Relaxed point defects in Ba2PdO3 (Immm)

Each is one defect in a periodic cell, named by the atoms that it adds and removes. Nearby atoms may have rearranged, and its site needn't be the most stable one. Unless it was free, the lattice is the bulk crystal's, which may come from another functional.

One Ba vacancy (Ba29O45Pd15, net moment 1 μB), relaxed in r2SCAN+rVV10:
89
Lattice="-12.261 0 0 6.1305 9.549 -6.6307 0 -19.0981 0" pbc="T T T"
O 0 -9.549 -6.603
Pd -6.13 -5.751 -6.621
O -4.089 -5.772 -6.597
Pd -2.047 -5.755 -6.625
Pd 2.047 -5.755 -6.625
O 4.089 -5.772 -6.597
O -4.085 -1.884 -6.607
O 4.085 -1.884 -6.607
O -4.085 1.884 -6.607
O 4.085 1.884 -6.607
Pd -6.13 5.751 -6.621
O -4.089 5.772 -6.597
Pd -2.047 5.755 -6.625
Pd 2.047 5.755 -6.625
O 4.089 5.772 -6.597
O 0 -2.139 -6.543
O 0 2.139 -6.543
Ba 0 0 -4.872
Ba 0 -11.444 -4.679
O -6.13 -9.549 -4.744
Ba 0 -7.654 -4.679
Ba 0 -3.858 -4.671
Ba -4.08 -3.828 -4.693
Ba 4.08 -3.828 -4.693
Ba -4.075 0 -4.7
Ba 4.075 0 -4.7
Ba -4.08 3.828 -4.693
Ba 4.08 3.828 -4.693
Ba 0 3.858 -4.671
Ba -4.148 -11.411 -4.636
Ba 4.148 -11.411 -4.636
O -2.063 -9.549 -4.584
O 2.063 -9.549 -4.584
Ba -4.148 -7.687 -4.636
Ba 4.148 -7.687 -4.636
O -6.13 -5.717 -4.587
O -2.044 -5.744 -4.578
O 2.044 -5.744 -4.578
O -6.13 -1.925 -4.583
O -2.039 -1.897 -4.597
O 2.039 -1.897 -4.597
O -6.13 1.925 -4.583
O -2.039 1.897 -4.597
O 2.039 1.897 -4.597
O -6.13 5.717 -4.587
O -2.044 5.744 -4.578
O 2.044 5.744 -4.578
O 0 0 -2.159
O -8.191 -15.312 -2.041
O -4.07 -15.312 -2.041
O 0 -15.316 -2.029
O -8.259 -11.628 -2.037
O -4.002 -11.628 -2.037
O 0 -11.446 -2.045
O 0 -7.652 -2.045
O -8.259 -7.47 -2.037
O -4.002 -7.47 -2.037
O -8.191 -3.786 -2.041
O -4.07 -3.786 -2.041
O 0 -3.782 -2.029
Ba -10.23 -1.894 -1.955
Ba -2.031 -1.894 -1.955
O -8.161 0 -2.049
O -4.1 0 -2.049
Ba -10.23 1.894 -1.955
Ba -2.031 1.894 -1.955
Ba -10.231 -13.387 -1.918
Ba -2.03 -13.387 -1.918
Ba -6.13 -13.306 -1.938
Ba -10.12 -9.549 -1.922
Ba -2.141 -9.549 -1.922
Ba -6.13 -5.792 -1.938
Ba -10.231 -5.711 -1.918
Ba -2.03 -5.711 -1.918
Ba -6.13 -1.918 -1.932
Ba -6.13 1.918 -1.932
Pd 0 0 -0.094
O -6.13 -15.292 -0.003
Pd -8.16 -11.504 -0.025
Pd -4.101 -11.504 -0.025
Pd 0 -11.463 -0.005
Pd -8.16 -7.594 -0.025
Pd -4.101 -7.594 -0.025
Pd 0 -7.635 -0.005
O -6.13 -3.806 -0.003
O -10.218 0 -0.035
Pd -8.179 0 -0.005
Pd -4.082 0 -0.005
O -2.043 0 -0.035
